Relaxed surfaces of ScMo3N6 (P6322)

Miller indices refer to the conventional cell with roughly a = 5.0 Å, c = 10.6 Å. A slab's termination, or an adsorbate's site, needn't be the most stable one. Unless it was free, the lattice is the bulk crystal's, which may come from another functional.

A (10-13) slab (48 Mo, 96 N and 16 Sc atoms), relaxed in r2SCAN with the first 62 atoms held:
160
Lattice="5.0205 0 0 0 33.8784 0 0 0 26.0224" pbc="T T F"
N 4.188 10.735 11.122
Mo 3.328 12.6 11.141
N 4.232 14.485 11.144
N 1.678 27.675 11.122
Mo 0.818 29.54 11.141
N 1.722 31.424 11.144
Sc 0 16.531 11.393
Sc 2.51 33.47 11.393
Mo 4.146 3.547 11.624
N 3.342 5.477 11.59
Mo 1.635 20.487 11.624
N 0.832 22.416 11.59
N 3.342 1.618 11.659
N 0.832 18.557 11.659
Sc 2.51 7.503 11.855
Sc 0 24.442 11.855
N 1.722 9.549 12.105
Mo 0.818 11.434 12.108
N 1.678 13.299 12.127
N 4.232 26.488 12.105
Mo 3.328 28.373 12.108
N 4.188 30.238 12.127
N 0.89 0.566 12.53
Mo 1.693 2.457 12.528
N 3.4 17.506 12.53
Mo 4.203 19.396 12.528
N 0.788 4.291 12.573
N 3.299 21.23 12.573
N 4.131 8.439 13.024
Mo 3.385 10.343 13.011
N 4.131 12.247 12.998
N 1.621 25.378 13.024
Mo 0.875 27.282 13.011
N 1.621 29.186 12.998
N 0.788 16.396 13.449
N 3.299 33.335 13.449
Mo 4.203 1.29 13.495
N 3.4 3.181 13.493
Mo 1.693 18.229 13.495
N 0.89 20.12 13.493
N 1.678 7.387 13.896
Mo 0.818 9.252 13.915
N 1.722 11.137 13.918
N 4.188 24.327 13.896
Mo 3.328 26.192 13.915
N 4.232 28.076 13.918
Sc 2.51 13.183 14.167
Sc 0 30.122 14.167
Mo 1.635 0.199 14.398
N 0.832 2.129 14.364
N 3.342 15.209 14.433
Mo 4.146 17.139 14.398
N 3.342 19.068 14.364
N 0.832 32.148 14.433
Sc 0 4.155 14.629
Sc 2.51 21.094 14.629
N 4.232 6.201 14.879
Mo 3.328 8.086 14.882
N 4.188 9.951 14.901
N 1.722 23.14 14.879
Mo 0.818 25.025 14.882
N 1.678 26.89 14.901
N 2.385 33 6.722
N 2.687 6.902 7.068
Mo 1.23 0.466 7.575
N 1.663 2.117 7.586
N 2.269 14.874 7.609
N 0.745 23.108 7.849
Mo 3.804 8.283 7.933
N 3.492 9.972 7.932
N 1.093 26.794 7.879
N 4.463 0.554 8.042
N 3.284 24.979 7.973
N 1.754 17.902 8.119
Mo 1.45 25.129 8.099
Mo 3.452 32.795 8.2
N 4.342 31.099 8.284
N 0.549 8.125 8.352
Mo 1.193 16.288 8.381
Mo 1.638 6.591 8.518
N 0.694 4.893 8.746
Mo 4.205 23.555 8.738
Sc 4.937 2.866 8.778
N 3.26 21.8 8.76
N 4.425 16.174 8.905
Sc 2.407 19.803 8.851
Mo 3.345 14.638 9.082
Sc 4.983 10.907 9.245
N 4.313 12.907 9.238
Sc 2.415 27.934 9.209
N 1.878 33.49 9.243
N 1.72 29.859 9.268
Mo 0.847 31.695 9.383
N 3.109 7.465 9.606
N 3.353 3.916 9.713
N 0.836 20.769 9.73
Mo 1.679 22.672 9.782
N 0.814 24.607 9.832
Mo 4.231 5.822 9.923
N 1.784 15.535 10.092
N 1.637 11.821 10.19
N 4.134 28.729 10.186
Mo 3.404 30.63 10.258
N 4.264 32.513 10.278
Mo 0.856 13.707 10.412
N 0.791 2.766 10.627
N 3.392 23.459 10.597
Mo 1.672 4.602 10.681
N 0.805 6.483 10.705
N 3.315 19.68 10.66
Mo 4.187 21.542 10.711
Mo 1.676 16.083 15.311
N 3.315 31.142 15.318
Mo 4.182 33.024 15.341
N 3.301 0.981 15.395
N 0.881 14.166 15.425
N 0.804 17.945 15.363
Mo 3.366 23.918 15.611
N 1.754 5.112 15.744
Mo 0.894 6.995 15.764
N 1.624 8.896 15.837
N 4.148 25.804 15.833
N 4.295 22.09 15.93
Mo 1.721 31.804 16.099
N 3.324 13.018 16.191
Mo 4.189 14.954 16.241
N 3.347 16.856 16.292
N 0.843 33.709 16.31
N 0.599 30.16 16.416
Mo 3.357 5.93 16.639
N 4.388 4.135 16.779
N 4.23 7.766 16.754
Sc 4.925 9.691 16.814
N 1.802 24.719 16.784
Sc 2.473 26.719 16.778
Mo 0.835 22.987 16.941
N 1.915 21.451 17.118
Sc 2.426 0.881 17.245
Sc 4.918 17.822 17.172
Mo 1.695 14.07 17.285
N 0.75 15.826 17.262
N 3.204 32.732 17.277
Mo 4.148 31.035 17.504
Mo 3.703 21.337 17.641
N 1.832 6.526 17.738
N 3.059 29.5 17.671
Mo 0.942 4.83 17.822
Mo 3.96 12.496 17.923
N 4.264 19.723 17.903
N 1.952 3.193 17.981
N 0.774 12.647 18.049
N 3.603 10.831 18.143
N 0.981 27.654 18.09
Mo 1.294 29.342 18.089
N 3.255 14.518 18.174
N 4.174 1.63 18.436
Mo 3.74 3.281 18.447
N 4.779 22.751 18.413
N 0.177 30.724 18.954
N 4.896 4.625 19.301
